Relaxed structures: BeCu2GeTe4

In BeCu2GeTe4, every Te atom was replaced by S or Se. Each began in the structure of BeCu2GeTe4, and the atoms and the lattice relaxed within its symmetry.

BeCu2GeTe4 (I-4), relaxed in HSE06 (VASP):
{"group": "I-4", "cell": {"a": 5.942, "c": 11.62}, "sites": [["Be", "2b", 0, 0, 0.5], ["Cu", "2a", 0, 0, 0], ["Cu", "2d", 0, 0.5, 0.75], ["Ge", "2c", 0, 0.5, 0.25], ["Te", "8g", 0.2382, 0.2424, 0.6181]]}

BeCu2GeTe4 (I-4), relaxed in PBEsol (Quantum ESPRESSO):
{"group": "I-4", "cell": {"a": 5.889, "c": 11.594}, "sites": [["Be", "2b", 0, 0, 0.5], ["Cu", "2a", 0, 0, 0], ["Cu", "2d", 0, 0.5, 0.75], ["Ge", "2c", 0, 0.5, 0.25], ["Te", "8g", 0.2351, 0.2492, 0.617]]}

BeCu2GeTe4 (I-4), relaxed in LDA (GPAW):
{"group": "I-4", "cell": {"a": 5.807, "c": 11.461}, "sites": [["Be", "2b", 0, 0, 0.5], ["Cu", "2a", 0, 0, 0], ["Cu", "2d", 0, 0.5, 0.75], ["Ge", "2c", 0, 0.5, 0.25], ["Te", "8g", 0.2352, 0.2514, 0.6172]]}

BeCu2GeS4 (I-4), relaxed in PBEsol (Quantum ESPRESSO):
{"group": "I-4", "cell": {"a": 5.164, "c": 10.061}, "sites": [["Be", "2b", 0, 0, 0.5], ["Cu", "2a", 0, 0, 0], ["Cu", "2d", 0, 0.5, 0.75], ["Ge", "2c", 0, 0.5, 0.25], ["S", "8g", 0.2367, 0.7626, 0.3816]]}

BeCu2GeS4 (I-4), relaxed in r2SCAN (VASP):
{"group": "I-4", "cell": {"a": 5.21, "c": 10.098}, "sites": [["Be", "2b", 0, 0, 0.5], ["Cu", "2a", 0, 0, 0], ["Cu", "2d", 0, 0.5, 0.75], ["Ge", "2c", 0, 0.5, 0.25], ["S", "8g", 0.2333, 0.7604, 0.3806]]}

BeCu2GeS4 (I-4), relaxed in LDA (GPAW):
{"group": "I-4", "cell": {"a": 5.122, "c": 9.998}, "sites": [["Be", "2b", 0, 0, 0.5], ["Cu", "2a", 0, 0, 0], ["Cu", "2d", 0, 0.5, 0.75], ["Ge", "2c", 0, 0.5, 0.25], ["S", "8g", 0.2369, 0.238, 0.6182]]}

BeCu2GeSe4 (I-4), relaxed in HSE06 (VASP):
{"group": "I-4", "cell": {"a": 5.536, "c": 10.649}, "sites": [["Be", "2b", 0, 0, 0.5], ["Cu", "2a", 0, 0, 0], ["Cu", "2d", 0, 0.5, 0.75], ["Ge", "2c", 0, 0.5, 0.25], ["Se", "8g", 0.2322, 0.7607, 0.3814]]}

BeCu2GeSe4 (I-4), relaxed in PBEsol (Quantum ESPRESSO):
{"group": "I-4", "cell": {"a": 5.459, "c": 10.658}, "sites": [["Be", "2b", 0, 0, 0.5], ["Cu", "2a", 0, 0, 0], ["Cu", "2d", 0, 0.5, 0.75], ["Ge", "2c", 0, 0.5, 0.25], ["Se", "8g", 0.2359, 0.2417, 0.6174]]}

BeCu2GeSe4 (I-4), relaxed in LDA (GPAW):
{"group": "I-4", "cell": {"a": 5.409, "c": 10.573}, "sites": [["Be", "2b", 0, 0, 0.5], ["Cu", "2a", 0, 0, 0], ["Cu", "2d", 0, 0.5, 0.75], ["Ge", "2c", 0, 0.5, 0.25], ["Se", "8g", 0.2357, 0.2425, 0.6173]]}
